Relaxed structures from a DFT study of Mn on Al's site at the intrinsic stacking fault on (111) in AlAs (F-43m)

They can include metastable forms and reference structures, such as a clean host or a free molecule. Learned potentials proposed many of the starting structures, and made any amorphous part.

A guest at one site (Al95As96Mn, charge -1, net moment 5 μB), relaxed in r2SCAN:
192
Lattice="12.0466 -6.9551 0 0 13.9102 0 0 0 26.2534" pbc="T T T"
As 6.026 -3.477 2.443
As 10.041 -3.479 2.44
As 8.032 -0.002 2.443
As 6.022 3.476 2.44
As 10.037 3.478 2.443
As 0.002 6.957 2.443
As 4.015 6.957 2.443
As 8.031 6.953 2.443
As 2.008 10.435 2.44
As 4.027 -0.006 2.461
As 2.008 3.491 2.461
As 12.036 6.949 2.461
Al 8.034 -4.638 3.256
Al 2.008 -1.156 3.261
Al 6.029 -1.162 3.27
Al 10.041 -1.16 3.257
Al 0.003 2.317 3.261
Al 4.013 2.317 3.261
Al 8.03 2.317 3.257
Al 2.008 5.802 3.27
Al 6.022 5.795 3.257
Al 10.034 5.793 3.27
Al 0.001 9.276 3.257
Al 4.016 9.276 3.257
As 8.033 -4.637 5.721
As 2.008 -1.16 5.726
As 6.029 -1.162 5.732
As 10.04 -1.16 5.721
As 0 2.319 5.726
As 4.017 2.319 5.726
As 8.031 2.318 5.721
As 2.008 5.802 5.732
As 6.023 5.795 5.721
As 10.034 5.793 5.732
As 0 9.275 5.721
As 4.016 9.275 5.721
Al 10.039 -5.796 6.543
Al 4.017 -2.318 6.543
Al 8.036 -2.321 6.545
Al 2.008 1.159 6.542
Al 6.024 1.159 6.543
Al 10.039 1.159 6.538
Al 0.001 4.637 6.543
Al 4.016 4.637 6.543
Al 8.028 4.634 6.545
Al 2.008 8.119 6.545
Al 6.024 8.114 6.538
Al 0 11.592 6.543
As 10.039 -5.796 9.003
As 4.016 -2.319 9.003
As 8.033 -2.319 9.004
As 2.008 1.159 9.002
As 6.024 1.159 9.003
As 10.039 1.159 8.999
As 0 4.637 9.003
As 4.016 4.637 9.003
As 8.03 4.636 9.004
As 2.008 8.117 9.004
As 6.024 8.114 8.999
As 0.001 11.592 9.003
Al 6.024 -3.478 9.828
Al 10.04 -3.478 9.832
Al 0.001 0 9.829
Al 4.016 0 9.829
Al 8.032 0 9.828
Al 2.008 3.477 9.829
Al 6.023 3.477 9.832
Al 10.039 3.477 9.828
Al 0 6.955 9.828
Al 4.017 6.955 9.828
Al 8.031 6.956 9.828
Al 2.008 10.434 9.832
As 10.039 -3.477 12.296
As 0.001 0 12.294
As 4.015 0 12.294
As 8.032 0.002 12.293
As 2.008 3.477 12.294
As 6.024 3.478 12.296
As 10.041 3.477 12.293
As -0.001 6.954 12.292
As 4.017 6.954 12.293
As 8.031 6.957 12.292
As 2.008 10.432 12.296
As 6.022 10.432 12.293
Al 10.04 -5.797 13.124
Al 4.016 -2.318 13.124
Al 8.029 -2.317 13.12
Al 2.008 1.159 13.127
Al 6.023 1.159 13.124
Al 10.039 1.159 13.125
Al 0.001 4.636 13.124
Al 4.015 4.636 13.124
Al 8.034 4.638 13.12
Al 2.008 8.111 13.12
Al 6.024 8.114 13.125
Al 0 11.592 13.124
As 10.041 -5.795 15.586
As 4.014 -2.317 15.586
As 8.025 -2.314 15.58
As 2.008 1.159 15.589
As 6.022 1.16 15.586
As 10.039 1.159 15.588
As 0.001 4.635 15.586
As 4.016 4.635 15.586
As 8.038 4.641 15.58
As 2.008 8.106 15.581
As 6.024 8.114 15.588
As 0.002 11.593 15.586
Al 6.02 -3.476 16.411
Al 10.032 -3.473 16.401
Al 0.002 0.001 16.42
Al 4.015 0.001 16.42
Al 8.029 0.002 16.411
Al 2.008 3.476 16.42
Al 6.032 3.482 16.401
Al 10.043 3.479 16.411
Al 0 6.952 16.411
Al 4.017 6.952 16.411
Al 8.034 6.957 16.411
Al 2.008 10.424 16.401
As 10.029 -3.472 18.847
As 6.034 3.483 18.847
As 2.008 10.421 18.847
As 6.019 -3.475 18.865
As 0.007 0.004 18.87
As 4.009 0.004 18.87
As 8.027 0.003 18.865
As 2.008 3.47 18.87
As 10.044 3.48 18.865
As 0 6.949 18.865
As 4.017 6.949 18.865
As 8.036 6.958 18.865
Al 8.029 -4.631 19.686
Al 12.029 -4.627 19.701
Al 6.015 -1.154 19.691
Al 10.033 -1.16 19.686
Al 4.034 2.329 19.701
Al 8.034 2.324 19.686
Al 2.008 5.786 19.691
Al 6.03 5.795 19.686
Al 10.048 5.801 19.691
Al 0.004 9.268 19.686
Al 4.012 9.269 19.686
Al 2.008 12.731 19.702
As 12.008 -4.614 22.125
As 6.013 -1.153 22.147
As 10.027 -1.149 22.143
As 4.055 2.341 22.125
As 8.047 2.324 22.143
As 12.044 2.302 22.143
As 2.008 5.783 22.147
As 6.036 5.806 22.143
As 10.05 5.802 22.147
As 4.019 9.258 22.143
As 8.016 9.279 22.143
As 2.008 12.706 22.125
Al 10.043 -5.773 22.943
Al 12.029 -2.333 22.943
Al 6.02 1.182 22.943
Al 4.034 4.622 22.943
Al 0.022 11.583 22.943
Al 3.994 11.584 22.943
Al 8.021 -2.312 22.953
Mn 2.008 1.159 22.963
Al 10.039 1.159 22.956
Al 8.042 4.643 22.953
Al 2.008 8.102 22.953
Al 6.024 8.114 22.956
As 10.046 -5.799 25.414
As 4.015 -2.311 25.414
As 8.031 -2.318 25.418
As 6.017 1.156 25.414
As 10.039 1.159 25.421
As 0.006 4.632 25.414
As 4.01 4.632 25.414
As 8.032 4.637 25.418
As 2.008 8.114 25.418
As 6.024 8.114 25.421
As 0.001 11.599 25.414
As 2.008 1.159 25.475
Al 6.017 -3.473 26.229
Al 10.044 -3.48 26.226
Al 0.019 0.011 26.248
Al 3.997 0.011 26.248
Al 8.024 0.003 26.229
Al 2.008 3.456 26.248
Al 6.019 3.475 26.226
Al 10.046 3.482 26.229
Al 0.001 6.947 26.229
Al 4.015 6.947 26.229
Al 8.039 6.958 26.229
Al 2.008 10.438 26.226

A guest at one site (Al95As96Mn, charge -1, net moment 5 μB), relaxed in r2SCAN:
192
Lattice="12.0466 -6.9551 0 0 13.9102 0 0 0 26.2534" pbc="T T T"
As 6.023 -3.477 2.444
As 10.04 -3.478 2.448
As 0 0 2.447
As 4.015 0 2.447
As 8.031 0 2.444
As 2.008 3.477 2.447
As 6.022 3.477 2.448
As 10.04 3.478 2.444
As 0 6.954 2.444
As 4.016 6.954 2.444
As 8.032 6.956 2.444
As 2.008 10.434 2.448
Al 8.03 -4.636 3.267
Al 2.008 -1.158 3.273
Al 6.023 -1.159 3.269
Al 10.038 -1.159 3.267
Al 0.001 2.318 3.273
Al 4.014 2.318 3.273
Al 8.032 2.319 3.267
Al 2.008 5.796 3.269
Al 6.025 5.796 3.267
Al 10.039 5.796 3.269
Al 0 9.272 3.267
Al 4.015 9.272 3.267
As 8.029 -4.635 5.721
As 2.008 -1.156 5.727
As 6.022 -1.159 5.724
As 10.036 -1.158 5.721
As 0.003 2.317 5.727
As 4.013 2.317 5.727
As 8.033 2.32 5.721
As 2.008 5.794 5.724
As 6.026 5.797 5.721
As 10.04 5.797 5.724
As 0.001 9.271 5.721
As 4.015 9.271 5.721
Al 10.037 -5.793 6.547
Al 8.03 -2.317 6.55
Al 12.043 -2.318 6.547
Al 6.026 1.162 6.547
Al 10.039 1.159 6.547
Al 4.019 4.637 6.547
Al 8.033 4.638 6.55
Al 2.008 8.112 6.55
Al 6.023 8.114 6.547
Al 0.002 11.588 6.547
Al 4.014 11.588 6.547
Al 2.008 1.159 6.572
As 10.035 -5.794 8.995
As 8.031 -2.318 9.004
As 12.043 -2.317 8.995
As 2.008 1.159 9.022
As 6.027 1.161 8.995
As 10.039 1.159 9
As 4.019 4.638 8.995
As 8.032 4.637 9.004
As 2.008 8.114 9.004
As 6.023 8.114 9
As 0 11.588 8.995
As 4.015 11.588 8.995
Al 10.04 -3.478 9.835
Al 4.029 -0.008 9.846
Al 8.031 0.002 9.832
Al 12.045 -0.001 9.832
Al 2.008 3.493 9.846
Al 6.022 3.477 9.835
Al 10.041 3.477 9.832
Al 12.033 6.947 9.846
Al 4.017 6.954 9.832
Al 8.032 6.957 9.832
Al 2.008 10.434 9.835
Al 6.022 10.432 9.832
As 10.05 -3.484 12.298
As 4.059 -0.025 12.275
As 8.048 -0.004 12.295
As 12.042 0.017 12.295
As 2.008 3.528 12.276
As 6.012 3.471 12.298
As 10.026 3.465 12.295
As 12.003 6.93 12.276
As 4.02 6.972 12.295
As 8.014 6.951 12.295
As 2.008 10.445 12.298
As 6.036 10.42 12.295
Al 4.035 -2.304 13.101
Al 8.041 -2.324 13.109
Al 6.02 1.135 13.101
Mn 2.008 1.159 13.124
Al 10.039 1.159 13.118
Al 0.022 4.646 13.101
Al 3.993 4.646 13.101
Al 8.021 4.631 13.109
Al 12.027 4.651 13.101
Al 2.008 8.125 13.109
Al 6.023 8.114 13.118
Al 10.042 8.09 13.101
As 4.017 -2.31 15.579
As 8.033 -2.319 15.582
As 2.008 1.159 15.641
As 6.017 1.154 15.579
As 10.039 1.159 15.589
As 0.008 4.634 15.579
As 4.008 4.634 15.579
As 8.03 4.636 15.582
As 12.045 4.645 15.579
As 2.008 8.116 15.582
As 6.023 8.114 15.589
As 10.045 8.109 15.579
Al 6.019 -3.473 16.394
Al 10.045 -3.481 16.387
Al 0.018 0.011 16.415
Al 3.998 0.01 16.415
Al 8.025 0.002 16.394
Al 2.008 3.457 16.415
Al 6.017 3.474 16.387
Al 10.044 3.482 16.394
Al 0.002 6.948 16.394
Al 4.014 6.948 16.394
Al 8.038 6.957 16.394
Al 2.008 10.44 16.387
As 6.026 -3.477 18.861
As 10.042 -3.479 18.856
As 4.027 -0.006 18.88
As 8.032 -0.003 18.861
As 2.008 3.49 18.88
As 6.02 3.476 18.856
As 10.036 3.478 18.861
As 12.036 6.949 18.88
As 0.002 6.957 18.861
As 4.014 6.957 18.861
As 8.03 6.952 18.861
As 2.008 10.436 18.856
Al 8.034 -4.638 19.673
Al 2.008 -1.156 19.68
Al 6.029 -1.162 19.688
Al 10.041 -1.161 19.673
Al 0.003 2.317 19.68
Al 4.013 2.317 19.68
Al 8.028 2.317 19.673
Al 2.008 5.802 19.688
Al 6.021 5.794 19.673
Al 10.034 5.793 19.688
Al 0.001 9.277 19.673
Al 4.015 9.277 19.673
As 8.032 -4.638 22.138
As 2.008 -1.16 22.144
As 6.028 -1.162 22.15
As 10.04 -1.16 22.138
As -0.001 2.319 22.144
As 4.017 2.319 22.144
As 8.03 2.318 22.138
As 2.008 5.802 22.15
As 6.022 5.795 22.138
As 10.034 5.793 22.15
As 0 9.275 22.138
As 4.016 9.275 22.138
Al 10.039 -5.796 22.961
Al 4.016 -2.318 22.961
Al 8.036 -2.321 22.962
Al 2.008 1.159 22.96
Al 6.024 1.159 22.961
Al 10.039 1.159 22.956
Al 0.001 4.637 22.961
Al 4.015 4.637 22.961
Al 8.027 4.634 22.962
Al 2.008 8.119 22.962
Al 6.023 8.114 22.956
Al 0 11.592 22.961
As 10.039 -5.796 25.421
As 4.016 -2.318 25.421
As 8.034 -2.32 25.422
As 2.008 1.159 25.421
As 6.023 1.159 25.421
As 10.039 1.159 25.417
As 0 4.637 25.421
As 4.016 4.637 25.421
As 8.029 4.635 25.422
As 2.008 8.117 25.422
As 6.023 8.114 25.417
As 0 11.592 25.421
Al 6.024 -3.478 26.24
Al 10.041 -3.478 26.244
Al 0 0 26.242
Al 4.016 0 26.242
Al 8.032 0 26.24
Al 2.008 3.477 26.242
Al 6.022 3.477 26.244
Al 10.039 3.477 26.24
Al 0 6.956 26.24
Al 4.016 6.956 26.24
Al 8.031 6.955 26.24
Al 2.008 10.435 26.244

A guest at one site (Al95As96Mn, charge -1, net moment 5 μB), relaxed in r2SCAN:
192
Lattice="12.0466 -6.9551 0 0 13.9102 0 0 0 26.2534" pbc="T T T"
As 6.017 -3.474 2.441
As 10.04 -3.48 2.446
As 0 0 2.449
As 4.014 0 2.446
As 8.031 0 2.449
As 2.007 3.475 2.446
As 6.03 3.481 2.441
As 10.041 3.479 2.446
As 0 6.947 2.441
As 4.016 6.955 2.449
As 8.034 6.955 2.446
As 2.007 10.434 2.446
Al 8.024 -4.633 3.261
Al 2.007 -1.159 3.281
Al 6.021 -1.157 3.272
Al 10.039 -1.163 3.272
Al 0 2.317 3.281
Al 4.023 2.322 3.261
Al 8.035 2.32 3.272
Al 2.009 5.792 3.272
Al 6.027 5.798 3.272
Al 10.04 5.796 3.281
Al 0 9.265 3.261
Al 4.013 9.275 3.272
As 8.021 -4.631 5.708
As 2.001 -1.155 5.732
As 6.019 -1.156 5.727
As 10.039 -1.165 5.727
As 0 2.31 5.732
As 4.026 2.324 5.708
As 8.037 2.321 5.727
As 2.008 5.79 5.727
As 6.029 5.799 5.727
As 10.046 5.8 5.732
As 0 9.262 5.708
As 4.011 9.276 5.727
Al 8.025 -2.319 6.547
Al 6.026 1.165 6.547
Al 10.043 1.154 6.547
Al 4.022 4.636 6.547
Al 2.004 8.109 6.547
Al 6.021 8.12 6.547
Al 10.022 -5.786 6.563
Al 4.007 -2.313 6.553
Al 2.026 1.169 6.563
Al 0 4.626 6.553
Al 8.041 4.642 6.553
Al 0 11.571 6.563
As 10 -5.773 8.985
As 4.005 -2.312 9.009
As 8.019 -2.308 9.003
As 10.037 1.143 9.003
As 2.047 1.182 8.985
As 6.039 1.165 9.003
As 0 4.624 9.009
As 4.029 4.647 9.003
As 8.043 4.643 9.009
As 2.011 8.098 9.003
As 6.008 8.12 9.003
As 0 11.547 8.985
Al 6.013 -3.472 9.82
Al 10.02 -3.493 9.81
Mn 0 0 9.833
Al 4.013 0.025 9.81
Al 8.032 0 9.822
Al 2.028 3.462 9.81
Al 6.034 3.484 9.82
Al 10.062 3.468 9.81
Al 0 6.943 9.82
Al 4.016 6.955 9.822
Al 8.035 6.98 9.81
Al 1.985 10.424 9.81
As 6.022 -3.477 12.292
As 10.038 -3.486 12.288
As 0 0 12.347
As 4.009 0.005 12.288
As 8.031 0 12.293
As 2.009 3.469 12.288
As 6.025 3.478 12.292
As 10.047 3.481 12.288
As 0 6.954 12.292
As 4.016 6.955 12.293
As 8.038 6.96 12.288
As 2 10.436 12.288
Al 10.057 -5.807 13.13
Al 4.01 -2.315 13.104
Al 8.037 -2.322 13.109
Al 1.99 1.149 13.13
Al 6.017 1.156 13.109
Al 10.039 1.166 13.109
Al 0 4.629 13.104
Al 4.01 4.633 13.109
Al 8.037 4.64 13.104
Al 2.008 8.121 13.109
Al 6.03 8.111 13.109
Al 0 11.612 13.131
As 10.03 -5.791 15.603
As 4.013 -2.317 15.581
As 8.03 -2.318 15.583
As 2.018 1.165 15.603
As 6.025 1.16 15.583
As 10.039 1.158 15.583
As 0 4.634 15.581
As 4.017 4.637 15.583
As 8.034 4.638 15.581
As 2.008 8.113 15.583
As 6.023 8.115 15.583
As 0 11.581 15.603
Al 6.021 -3.476 16.396
Al 10.037 -3.475 16.406
Al 0 0 16.393
Al 4.019 0 16.406
Al 8.032 0 16.397
Al 2.01 3.48 16.405
Al 6.026 3.479 16.396
Al 10.038 3.475 16.406
Al 0 6.952 16.396
Al 4.016 6.955 16.397
Al 8.028 6.955 16.406
Al 2.009 10.43 16.406
As 6.024 -3.478 18.861
As 10.039 -3.474 18.868
As 0 0 18.86
As 4.019 -0.002 18.868
As 8.031 0 18.861
As 2.008 3.481 18.868
As 6.023 3.477 18.861
As 10.036 3.476 18.868
As 0 6.956 18.861
As 4.016 6.955 18.861
As 8.029 6.953 18.868
As 2.011 10.431 18.868
Al 8.032 -4.637 19.681
Al 2.007 -1.159 19.68
Al 6.026 -1.161 19.683
Al 10.039 -1.157 19.683
Al 0 2.317 19.68
Al 4.016 2.318 19.681
Al 8.029 2.317 19.683
Al 2.008 5.798 19.683
Al 6.022 5.794 19.683
Al 10.041 5.797 19.68
Al 0 9.274 19.681
Al 4.018 9.272 19.683
As 8.031 -4.637 22.143
As 2.008 -1.159 22.141
As 6.025 -1.16 22.143
As 10.039 -1.158 22.143
As 0 2.318 22.141
As 4.016 2.318 22.143
As 8.03 2.317 22.143
As 2.008 5.797 22.143
As 6.022 5.795 22.143
As 10.04 5.796 22.141
As 0 9.273 22.143
As 4.017 9.272 22.143
Al 10.04 -5.796 22.963
Al 4.015 -2.318 22.96
Al 8.032 -2.319 22.964
Al 2.008 1.159 22.963
Al 6.023 1.158 22.964
Al 10.039 1.16 22.964
Al 0 4.636 22.96
Al 4.015 4.636 22.964
Al 8.032 4.637 22.96
Al 2.008 8.115 22.964
Al 6.024 8.113 22.964
Al 0 11.592 22.963
As 10.04 -5.796 25.421
As 4.014 -2.317 25.417
As 8.032 -2.319 25.422
As 2.008 1.159 25.421
As 6.024 1.159 25.422
As 10.039 1.159 25.422
As 0 4.634 25.417
As 4.016 4.637 25.422
As 8.033 4.638 25.417
As 2.008 8.114 25.422
As 6.024 8.114 25.422
As 0 11.592 25.421
Al 6.021 -3.476 26.24
Al 10.04 -3.478 26.244
Al 0 0 26.248
Al 4.015 -0.001 26.244
Al 8.031 0 26.246
Al 2.007 3.477 26.244
Al 6.027 3.479 26.24
Al 10.039 3.478 26.244
Al 0 6.951 26.24
Al 4.016 6.955 26.246
Al 8.032 6.955 26.244
Al 2.008 10.433 26.244

A guest at one site (Al95As96Mn, charge -1, net moment 5 μB), relaxed in r2SCAN:
192
Lattice="12.0466 -6.9551 0 0 13.9102 0 0 0 26.2534" pbc="T T T"
As 6.026 -3.479 2.448
As 10.039 -3.478 2.447
As 0 0 2.446
As 4.016 0 2.447
As 8.031 0 2.442
As 2.008 3.478 2.447
As 6.021 3.476 2.448
As 10.039 3.478 2.447
As 0 6.958 2.448
As 4.016 6.955 2.442
As 8.031 6.955 2.447
As 2.008 10.433 2.447
Al 8.033 -4.638 3.269
Al 2.008 -1.159 3.267
Al 6.025 -1.159 3.265
Al 10.039 -1.159 3.265
Al 0 2.318 3.267
Al 4.014 2.317 3.269
Al 8.031 2.318 3.265
Al 2.009 5.797 3.265
Al 6.023 5.796 3.265
Al 10.04 5.796 3.267
Al 0 9.275 3.269
Al 4.016 9.273 3.265
As 8.033 -4.638 5.727
As 2.008 -1.159 5.725
As 6.024 -1.159 5.722
As 10.038 -1.159 5.722
As 0 2.318 5.725
As 4.014 2.317 5.727
As 8.032 2.318 5.722
As 2.009 5.796 5.722
As 6.023 5.796 5.722
As 10.04 5.796 5.725
As 0 9.275 5.727
As 4.016 9.273 5.722
Al 4.017 -2.319 6.545
Al 8.031 -2.318 6.546
Al 6.024 1.16 6.546
Al 10.039 1.158 6.546
Al 0 4.637 6.545
Al 4.017 4.637 6.546
Al 8.031 4.636 6.545
Al 2.008 8.113 6.546
Al 6.023 8.115 6.546
Al 10.041 -5.797 6.552
Al 2.007 1.158 6.552
Al 0 11.593 6.552
As 10.041 -5.797 9.006
As 4.017 -2.319 8.998
As 8.03 -2.318 9
As 2.006 1.158 9.006
As 6.025 1.16 9
As 10.039 1.158 9
As 0 4.638 8.998
As 4.017 4.637 9
As 8.03 4.636 8.998
As 2.008 8.113 9
As 6.022 8.115 9
As 0 11.594 9.006
Al 6.023 -3.478 9.834
Al 10.039 -3.475 9.83
Al 4.018 -0.001 9.83
Al 8.031 0 9.832
Al 2.008 3.48 9.83
Al 6.024 3.478 9.834
Al 10.037 3.476 9.83
Al 0 6.955 9.834
Al 4.016 6.955 9.832
Al 8.029 6.954 9.83
Al 2.01 10.431 9.83
Al 0 0 9.856
As 6.024 -3.478 12.296
As 10.039 -3.473 12.287
As 0 0 12.313
As 4.02 -0.003 12.287
As 8.031 0 12.293
As 2.008 3.482 12.287
As 6.023 3.477 12.296
As 10.035 3.475 12.287
As 0 6.956 12.296
As 4.016 6.955 12.293
As 8.027 6.952 12.287
As 2.012 10.43 12.287
Al 10.026 -5.789 13.138
Al 4.015 -2.318 13.125
Al 8.033 -2.318 13.125
Al 2.022 1.167 13.137
Al 6.023 1.157 13.125
Al 10.038 1.16 13.125
Al 0 4.635 13.125
Al 4.014 4.637 13.125
Al 8.033 4.637 13.125
Al 2.009 8.115 13.125
Al 6.024 8.112 13.125
Al 0 11.576 13.138
As 9.995 -5.771 15.567
As 4.005 -2.313 15.589
As 8.02 -2.307 15.588
As 10.035 1.142 15.588
As 2.053 1.185 15.567
As 6.04 1.163 15.588
As 0 4.624 15.589
As 4.028 4.649 15.588
As 8.042 4.642 15.589
As 2.013 8.098 15.588
As 6.007 8.118 15.588
As 0 11.541 15.568
Al 6.014 -3.472 16.395
Al 10.021 -3.492 16.387
Mn 0.001 0 16.404
Al 4.013 0.022 16.387
Al 8.032 0 16.403
Al 2.026 3.464 16.387
Al 6.034 3.483 16.395
Al 10.06 3.468 16.387
Al 0 6.943 16.395
Al 4.016 6.955 16.403
Al 8.035 6.977 16.387
Al 1.987 10.424 16.387
As 6.024 -3.478 18.86
As 10.045 -3.482 18.857
As 0 0 18.917
As 4.009 -0.003 18.857
As 8.032 0 18.866
As 2.002 3.473 18.857
As 6.024 3.477 18.86
As 10.04 3.485 18.857
As 0 6.955 18.86
As 4.016 6.955 18.867
As 8.038 6.952 18.857
As 2.007 10.44 18.857
Al 8.036 -4.64 19.668
Al 6.016 -1.156 19.673
Al 10.041 -1.167 19.672
Al 1.989 -1.148 19.691
Al 0.001 2.296 19.691
Al 4.011 2.315 19.668
Al 8.038 2.323 19.673
Al 2.007 5.788 19.673
Al 6.031 5.799 19.673
Al 10.058 5.807 19.691
Al 0.001 9.279 19.668
Al 4.01 9.278 19.672
As 8.034 -4.638 22.136
As 6.024 -1.161 22.14
As 10.041 -1.158 22.14
As 4.014 2.317 22.137
As 8.029 2.319 22.14
As 2.007 5.797 22.14
As 6.023 5.794 22.14
As 0 9.276 22.136
As 4.018 9.274 22.14
As 2.019 -1.166 22.157
As 0 2.331 22.157
As 10.028 5.789 22.157
Al 10.042 -5.798 22.958
Al 4.021 -2.321 22.967
Al 8.034 -2.32 22.953
Al 2.006 1.158 22.958
Al 6.022 1.158 22.953
Al 10.04 1.161 22.953
Al 0.001 4.642 22.967
Al 4.014 4.635 22.953
Al 8.027 4.634 22.967
Al 2.008 8.117 22.953
Al 6.026 8.113 22.953
Al 0.001 11.595 22.958
As 10.038 -5.796 25.422
As 4.021 -2.321 25.429
As 8.033 -2.319 25.418
As 2.009 1.16 25.422
As 6.023 1.158 25.418
As 10.039 1.16 25.418
As 0 4.642 25.429
As 4.015 4.636 25.418
As 8.027 4.634 25.429
As 2.008 8.116 25.418
As 6.025 8.113 25.418
As 0 11.591 25.422
Al 6.028 -3.48 26.241
Al 10.04 -3.477 26.239
Al 0 0 26.238
Al 4.016 -0.001 26.24
Al 8.032 0 26.235
Al 2.008 3.478 26.239
Al 6.02 3.475 26.241
Al 10.039 3.478 26.239
Al 0.001 6.96 26.241
Al 4.016 6.955 26.235
Al 8.032 6.955 26.239
Al 2.009 10.433 26.239

A guest at one site (Al95As96Mn, charge -1, net moment 5 μB), relaxed in r2SCAN:
192
Lattice="12.0466 -6.9551 0 0 13.9102 0 0 0 26.2534" pbc="T T T"
As 6.023 -3.477 2.443
As 10.045 -3.481 2.439
As 4.009 -0.002 2.439
As 8.031 0.001 2.446
As 2.002 3.474 2.439
As 6.024 3.478 2.443
As 10.04 3.485 2.439
As 0 6.955 2.443
As 4.016 6.956 2.446
As 8.038 6.953 2.439
As 2.007 10.441 2.439
As 0 0.001 2.5
Al 8.036 -4.639 3.251
Al 6.016 -1.155 3.254
Al 10.04 -1.167 3.254
Al 1.989 -1.148 3.273
Al 0 2.298 3.273
Al 4.011 2.316 3.251
Al 8.038 2.324 3.254
Al 2.007 5.789 3.254
Al 6.031 5.8 3.254
Al 10.058 5.807 3.273
Al 0 9.28 3.252
Al 4.009 9.279 3.254
As 8.033 -4.637 5.72
As 2.019 -1.165 5.74
As 6.024 -1.16 5.722
As 10.04 -1.157 5.722
As 0 2.332 5.74
As 4.014 2.318 5.72
As 8.029 2.319 5.722
As 2.007 5.798 5.722
As 6.022 5.795 5.722
As 10.028 5.79 5.74
As 0 9.276 5.72
As 4.017 9.274 5.722
Al 10.041 -5.797 6.54
Al 4.021 -2.321 6.549
Al 8.033 -2.319 6.535
Al 2.005 1.158 6.54
Al 6.022 1.159 6.535
Al 10.039 1.162 6.535
Al 0 4.643 6.549
Al 4.014 4.636 6.535
Al 8.026 4.635 6.549
Al 2.008 8.117 6.535
Al 6.025 8.114 6.535
Al 0 11.596 6.54
As 10.038 -5.795 9.004
As 4.02 -2.32 9.009
As 8.032 -2.318 9
As 2.008 1.16 9.004
As 6.023 1.159 9
As 10.038 1.161 9
As 0 4.643 9.009
As 4.015 4.637 9
As 8.026 4.635 9.009
As 2.008 8.116 9
As 6.024 8.114 9
As 0 11.592 9.004
Al 6.027 -3.479 9.829
Al 10.039 -3.476 9.827
Al 0 0.001 9.826
Al 4.016 0 9.827
Al 8.031 0.001 9.824
Al 2.008 3.479 9.827
Al 6.019 3.476 9.829
Al 10.038 3.478 9.827
Al 0 6.96 9.829
Al 4.016 6.956 9.824
Al 8.031 6.955 9.827
Al 2.008 10.433 9.827
As 6.025 -3.478 12.297
As 10.038 -3.477 12.295
As 0 0.001 12.294
As 4.016 0.001 12.295
As 8.031 0.001 12.293
As 2.008 3.478 12.295
As 6.021 3.477 12.297
As 10.039 3.478 12.295
As 0 6.958 12.297
As 4.015 6.956 12.293
As 8.031 6.956 12.295
As 2.007 10.433 12.295
Al 10.039 -5.795 13.122
Al 4.015 -2.318 13.119
Al 8.032 -2.317 13.122
Al 2.007 1.16 13.122
Al 6.023 1.159 13.122
Al 10.038 1.16 13.122
Al 0 4.637 13.119
Al 4.014 4.638 13.122
Al 8.031 4.637 13.119
Al 2.008 8.115 13.122
Al 6.023 8.114 13.122
Al 0 11.593 13.122
As 10.039 -5.795 15.587
As 4.014 -2.317 15.583
As 8.031 -2.317 15.588
As 2.007 1.16 15.587
As 6.024 1.16 15.588
As 10.038 1.16 15.588
As 0 4.635 15.583
As 4.015 4.638 15.588
As 8.033 4.639 15.583
As 2.008 8.115 15.588
As 6.023 8.115 15.588
As 0 11.593 15.587
Al 6.02 -3.475 16.405
Al 10.039 -3.477 16.409
Al 0 0.001 16.412
Al 4.015 0 16.409
Al 8.031 0.001 16.411
Al 2.007 3.478 16.409
Al 6.026 3.48 16.405
Al 10.039 3.479 16.409
Al 0 6.952 16.406
Al 4.016 6.956 16.411
Al 8.032 6.956 16.409
Al 2.008 10.434 16.409
As 6.016 -3.473 18.858
As 10.039 -3.479 18.863
As 0 0.001 18.867
As 4.013 0.001 18.863
As 8.031 0.001 18.867
As 2.007 3.476 18.863
As 6.03 3.482 18.858
As 10.04 3.48 18.863
As 0 6.948 18.858
As 4.015 6.956 18.867
As 8.033 6.956 18.863
As 2.006 10.435 18.863
Al 8.024 -4.632 19.679
Al 2.007 -1.158 19.698
Al 6.02 -1.156 19.69
Al 10.038 -1.162 19.69
Al 0 2.318 19.698
Al 4.023 2.323 19.679
Al 8.034 2.32 19.69
Al 2.008 5.793 19.69
Al 6.026 5.799 19.69
Al 10.04 5.797 19.698
Al 0 9.266 19.679
Al 4.012 9.276 19.69
As 8.021 -4.63 22.126
As 2.001 -1.155 22.149
As 6.018 -1.155 22.144
As 10.038 -1.164 22.144
As 0 2.311 22.149
As 4.026 2.325 22.126
As 8.036 2.321 22.144
As 2.008 5.791 22.144
As 6.028 5.8 22.144
As 10.046 5.8 22.149
As 0 9.262 22.126
As 4.01 9.277 22.144
Al 10.021 -5.785 22.98
Al 4.007 -2.313 22.97
Al 8.025 -2.319 22.965
Al 2.026 1.17 22.98
Al 6.026 1.166 22.965
Al 10.043 1.155 22.965
Al 0 4.627 22.97
Al 4.022 4.637 22.965
Al 8.04 4.643 22.97
Al 2.004 8.11 22.965
Al 6.021 8.121 22.965
Al 0 11.572 22.98
As 10 -5.773 25.403
As 4.005 -2.312 25.426
As 8.019 -2.307 25.422
As 10.036 1.144 25.422
As 2.047 1.183 25.403
As 6.039 1.165 25.422
As 0 4.625 25.426
As 4.028 4.648 25.422
As 8.042 4.644 25.426
As 2.01 8.099 25.422
As 6.008 8.12 25.422
As 0 11.547 25.403
Al 6.013 -3.471 26.231
Al 10.021 -3.492 26.221
Mn 0.001 0.001 26.241
Al 4.012 0.024 26.221
Al 8.031 0.001 26.235
Al 2.026 3.464 26.221
Al 6.034 3.485 26.231
Al 10.061 3.47 26.221
Al 0 6.943 26.231
Al 4.016 6.956 26.235
Al 8.035 6.979 26.221
Al 1.986 10.425 26.221
